Relaxed structures from a DFT study of F on C's site next to a vacancy of Si in SiC (P63mc); 4H polytype

They can include metastable forms, forms that only their symmetry keeps from distorting, and reference structures, such as a clean host or a free molecule. Many lattices were held, and may come from another functional. Learned potentials proposed many of the starting structures, and made any amorphous part.

A supercell with the defect (47 C, 1 F and 47 Si atoms, charge -3), relaxed in HSE06:
95
Lattice="9.2337 5.3311 0 -9.2337 5.3311 0 0 5.3311 10.0772" pbc="T T T"
Si -3.05 5.32 0.009
Si -1.421 2.854 0.117
C 6.213 5.36 1.775
C 1.551 2.681 1.895
C -6.147 5.339 1.889
C -3.069 5.336 1.905
C 3.094 5.342 1.886
C 0.016 5.358 1.902
C -4.603 8.003 1.88
C -1.535 8 1.885
C 1.547 8.011 1.891
C 4.624 7.996 1.882
C -1.519 2.73 1.956
C 0.013 10.676 2.101
Si 0.025 1.743 2.531
Si -4.626 4.446 2.505
Si 1.548 4.448 2.523
Si 4.66 4.466 2.463
Si -6.153 7.111 2.511
Si -3.062 7.123 2.513
Si 0.009 7.137 2.526
Si 3.072 7.12 2.51
Si 6.179 7.111 2.489
Si -1.482 9.799 2.489
Si 1.511 9.807 2.509
Si -1.522 4.484 2.562
C -1.542 4.456 4.438
C 1.528 4.451 4.426
C -6.155 7.105 4.413
C -3.086 7.097 4.415
C -0.006 7.109 4.433
C 3.07 7.098 4.407
C 6.159 7.091 4.397
C -1.572 9.74 4.439
C -4.609 9.776 4.378
C 1.564 9.755 4.431
C 4.604 9.752 4.392
C 0.004 12.471 4.442
Si -3.105 5.315 5.014
Si 3.076 5.324 5.031
Si -4.618 8.001 5.027
Si 4.608 7.977 5.025
Si 7.697 7.997 5.042
Si -3.077 10.645 5.047
Si 3.069 10.648 5.038
Si -0.005 10.657 4.989
Si -0.015 5.341 5.098
Si -7.699 8.003 5.054
Si -1.551 7.975 5.08
Si 1.536 8.001 5.054
C -4.621 7.994 6.921
C 1.513 7.989 6.926
C 4.583 7.958 6.914
C -6.174 10.638 6.903
C -3.093 10.644 6.939
C 3.053 10.649 6.923
C 6.069 10.604 6.86
C -0.02 10.651 6.913
C -1.565 13.314 6.91
C 1.539 13.322 6.921
C -0.044 5.317 6.986
C -1.559 7.928 6.999
Si 6.123 8.837 7.528
Si 4.58 11.54 7.532
Si -1.676 6.085 7.642
Si 1.526 6.217 7.628
Si -6.172 8.882 7.561
Si -3.074 8.864 7.577
Si -0.011 8.877 7.573
Si 3.055 8.865 7.571
Si -4.648 11.52 7.575
Si -1.546 11.547 7.567
Si 1.519 11.553 7.564
Si -0.015 14.193 7.62
C 1.749 6.345 9.378
C 6.15 8.833 9.414
C 4.622 11.564 9.421
C -0.009 14.052 9.393
C -3.031 8.84 9.479
C -6.136 8.893 9.452
C 3.117 8.922 9.461
C 0.065 8.975 9.466
C -4.568 11.513 9.466
C -1.541 11.524 9.463
C 1.589 11.565 9.458
F -0.942 6.664 9.931
Si 6.212 10.645 9.868
Si -1.493 13.339 10.049
Si -4.61 7.988 10.07
Si 1.585 7.975 10.061
Si -6.181 10.691 10.057
Si 0.044 10.726 10.074
Si 3.103 10.673 10.066
Si -4.608 13.306 10.058
Si 1.507 13.376 10.055

A supercell with the defect (47 C, 1 F and 47 Si atoms, charge -3), relaxed in PBEsol:
95
Lattice="9.2337 5.3311 0 -9.2337 5.3311 0 0 5.3311 10.0772" pbc="T T T"
Si -3.048 5.317 0.009
Si -1.425 2.844 0.109
C 6.211 5.358 1.777
C 1.55 2.682 1.894
C -6.146 5.338 1.89
C -3.069 5.335 1.904
C 3.094 5.342 1.886
C 0.016 5.358 1.9
C -4.605 8.003 1.881
C -1.537 7.998 1.885
C 1.547 8.01 1.891
C 4.624 7.996 1.884
C -1.52 2.724 1.952
C 0.013 10.674 2.08
Si 0.024 1.746 2.526
Si -4.625 4.445 2.506
Si 1.548 4.449 2.524
Si 4.66 4.466 2.464
Si -6.154 7.111 2.513
Si -3.064 7.122 2.514
Si 0.008 7.136 2.526
Si 3.073 7.12 2.511
Si 6.178 7.109 2.491
Si -1.486 9.796 2.486
Si 1.515 9.805 2.506
Si -1.522 4.483 2.559
C -1.541 4.457 4.437
C 1.527 4.452 4.425
C -6.156 7.106 4.414
C -3.086 7.097 4.415
C -0.006 7.11 4.43
C 3.07 7.098 4.408
C 6.159 7.091 4.397
C -1.571 9.741 4.433
C -4.61 9.776 4.377
C 1.563 9.756 4.427
C 4.605 9.752 4.393
C 0.004 12.47 4.437
Si -3.104 5.316 5.015
Si 3.076 5.323 5.031
Si -4.619 8.002 5.027
Si 4.608 7.978 5.027
Si 7.697 7.998 5.042
Si -3.078 10.645 5.048
Si 3.07 10.649 5.039
Si -0.005 10.658 4.987
Si -0.015 5.343 5.097
Si -7.7 8.005 5.054
Si -1.551 7.976 5.08
Si 1.536 8.002 5.053
C -4.621 7.995 6.921
C 1.512 7.988 6.925
C 4.582 7.959 6.915
C -6.176 10.638 6.903
C -3.094 10.647 6.94
C 3.052 10.649 6.925
C 6.072 10.607 6.864
C -0.021 10.652 6.909
C -1.564 13.316 6.911
C 1.536 13.324 6.922
C -0.043 5.319 6.984
C -1.558 7.929 6.997
Si 6.123 8.84 7.53
Si 4.58 11.541 7.534
Si -1.669 6.092 7.645
Si 1.525 6.216 7.624
Si -6.173 8.882 7.561
Si -3.075 8.866 7.574
Si -0.012 8.878 7.57
Si 3.053 8.865 7.572
Si -4.651 11.521 7.577
Si -1.547 11.549 7.567
Si 1.517 11.554 7.564
Si -0.017 14.197 7.619
C 1.74 6.339 9.382
C 6.148 8.835 9.418
C 4.626 11.564 9.425
C -0.011 14.073 9.402
C -3.032 8.838 9.476
C -6.136 8.893 9.454
C 3.115 8.922 9.462
C 0.065 8.972 9.463
C -4.571 11.511 9.467
C -1.54 11.527 9.463
C 1.588 11.568 9.458
F -0.924 6.634 9.927
Si 6.22 10.649 9.879
Si 1.582 7.978 10.062
Si -6.18 10.687 10.06
Si 0.042 10.726 10.074
Si 3.104 10.675 10.068
Si -4.61 13.305 10.06
Si -1.497 13.341 10.052
Si 4.624 13.319 10.072
Si 1.508 13.379 10.058

A supercell with the defect (47 C, 1 F and 47 Si atoms, charge -3), relaxed in RPBE:
95
Lattice="9.2337 5.3311 0 -9.2337 5.3311 0 0 5.3311 10.0772" pbc="T T T"
Si -3.047 5.318 0.009
Si -1.424 2.845 0.111
C 6.213 5.359 1.772
C 1.55 2.682 1.895
C -6.146 5.339 1.89
C -3.069 5.335 1.904
C 3.094 5.342 1.886
C 0.016 5.358 1.901
C -4.604 8.003 1.88
C -1.536 7.999 1.885
C 1.547 8.011 1.891
C 4.624 7.996 1.883
C -1.519 2.724 1.953
C 0.014 10.674 2.075
Si 0.025 1.743 2.528
Si -4.625 4.445 2.505
Si 1.548 4.448 2.524
Si 4.662 4.467 2.462
Si -6.153 7.111 2.513
Si -3.063 7.122 2.514
Si 0.008 7.137 2.527
Si 3.072 7.12 2.511
Si 6.178 7.108 2.49
Si -1.484 9.798 2.486
Si 1.514 9.806 2.507
Si -1.522 4.483 2.56
C -1.541 4.456 4.437
C 1.526 4.453 4.426
C -6.156 7.106 4.414
C -3.086 7.097 4.414
C -0.006 7.11 4.432
C 3.07 7.098 4.407
C 6.159 7.091 4.397
C -1.571 9.74 4.433
C -4.61 9.777 4.376
C 1.563 9.755 4.427
C 4.604 9.752 4.392
C 0.004 12.47 4.438
Si -3.104 5.316 5.013
Si 3.076 5.323 5.031
Si -4.619 8.002 5.027
Si 4.608 7.977 5.026
Si 7.697 7.997 5.042
Si -3.078 10.645 5.047
Si 3.07 10.649 5.039
Si -0.005 10.657 4.986
Si -0.016 5.343 5.1
Si -7.7 8.005 5.055
Si -1.551 7.975 5.081
Si 1.536 8.001 5.053
C -4.621 7.995 6.921
C 1.512 7.987 6.926
C 4.582 7.959 6.914
C -6.177 10.638 6.904
C -3.094 10.646 6.94
C 3.051 10.649 6.924
C 6.069 10.606 6.861
C -0.021 10.651 6.909
C -1.563 13.316 6.912
C 1.535 13.324 6.924
C -0.046 5.32 6.989
C -1.559 7.926 7
Si 6.123 8.839 7.529
Si 4.579 11.541 7.533
Si 1.525 6.216 7.628
Si -6.173 8.882 7.561
Si -3.075 8.865 7.574
Si -0.012 8.877 7.571
Si 3.053 8.865 7.571
Si -4.651 11.521 7.576
Si -1.547 11.548 7.567
Si 1.517 11.554 7.564
Si -0.017 14.199 7.624
Si -1.676 6.088 7.65
C 1.733 6.334 9.387
C 6.15 8.835 9.416
C 4.625 11.565 9.423
C -0.011 14.088 9.408
C -3.031 8.837 9.477
C -6.136 8.893 9.454
C 3.115 8.922 9.461
C 0.066 8.972 9.463
C -4.57 11.512 9.467
C -1.539 11.528 9.463
C 1.587 11.57 9.458
F -0.922 6.628 9.928
Si 6.222 10.651 9.868
Si 1.584 7.975 10.062
Si -6.181 10.688 10.06
Si 0.042 10.726 10.074
Si 3.103 10.675 10.067
Si -4.608 13.306 10.06
Si -1.493 13.344 10.052
Si 4.624 13.319 10.071
Si 1.505 13.382 10.057

A supercell with the defect (47 C, 1 F and 47 Si atoms, charge -3), relaxed in r2SCAN:
95
Lattice="9.2337 5.3311 0 -9.2337 5.3311 0 0 5.3311 10.0772" pbc="T T T"
Si -3.049 5.322 0.009
Si -1.423 2.849 0.118
C 6.212 5.361 1.779
C 1.552 2.681 1.895
C -6.147 5.34 1.888
C -3.068 5.337 1.904
C 3.095 5.343 1.886
C 0.017 5.358 1.902
C -4.602 8.005 1.88
C -1.534 8.001 1.885
C 1.546 8.011 1.891
C 4.622 7.997 1.882
C -1.52 2.729 1.955
C 0.013 10.677 2.091
Si 0.024 1.743 2.529
Si -4.627 4.447 2.504
Si 1.55 4.447 2.524
Si 4.66 4.466 2.466
Si -6.152 7.111 2.512
Si -3.061 7.124 2.513
Si 0.008 7.136 2.526
Si 3.07 7.121 2.511
Si 6.177 7.112 2.489
Si -1.481 9.801 2.486
Si 1.511 9.808 2.505
Si -1.522 4.484 2.562
C -1.542 4.455 4.438
C 1.528 4.452 4.426
C -6.156 7.106 4.413
C -3.086 7.097 4.414
C -0.007 7.11 4.432
C 3.068 7.098 4.408
C 6.157 7.092 4.397
C -1.57 9.742 4.438
C -4.61 9.776 4.38
C 1.561 9.756 4.43
C 4.603 9.752 4.391
C 0.004 12.469 4.441
Si -3.105 5.315 5.013
Si 3.075 5.323 5.034
Si -4.619 8 5.027
Si 4.606 7.977 5.026
Si 7.697 7.995 5.042
Si -3.077 10.645 5.045
Si 3.068 10.648 5.037
Si -0.005 10.657 4.994
Si -0.016 5.342 5.097
Si -7.701 8.004 5.054
Si -1.552 7.976 5.079
Si 1.534 8.003 5.055
C -4.62 7.993 6.921
C 1.513 7.99 6.927
C 4.583 7.958 6.913
C -6.173 10.638 6.905
C -3.092 10.643 6.938
C -0.019 10.65 6.915
C 3.053 10.649 6.922
C 6.07 10.604 6.858
C -1.564 13.312 6.91
C 1.539 13.322 6.922
C -0.044 5.316 6.986
C -1.559 7.929 6.998
Si 6.125 8.836 7.526
Si 4.581 11.539 7.53
Si -1.674 6.085 7.641
Si 1.525 6.217 7.632
Si -6.172 8.881 7.561
Si -3.074 8.863 7.576
Si -0.011 8.875 7.574
Si 3.056 8.867 7.57
Si -4.646 11.52 7.573
Si -1.547 11.545 7.566
Si 1.52 11.553 7.564
Si -0.015 14.195 7.621
C 1.743 6.342 9.382
C 6.151 8.835 9.413
C 4.622 11.563 9.421
C -0.007 14.059 9.396
C -3.03 8.84 9.479
C -6.136 8.893 9.452
C 3.117 8.921 9.46
C 0.063 8.972 9.466
C -4.569 11.515 9.464
C -1.539 11.526 9.463
C 1.588 11.565 9.458
F -0.932 6.655 9.94
Si 6.212 10.645 9.872
Si -1.49 13.343 10.05
Si 1.585 7.974 10.062
Si -6.183 10.691 10.056
Si 0.043 10.723 10.074
Si 3.102 10.673 10.067
Si -4.605 13.307 10.059
Si 4.624 13.319 10.071
Si 1.508 13.378 10.056
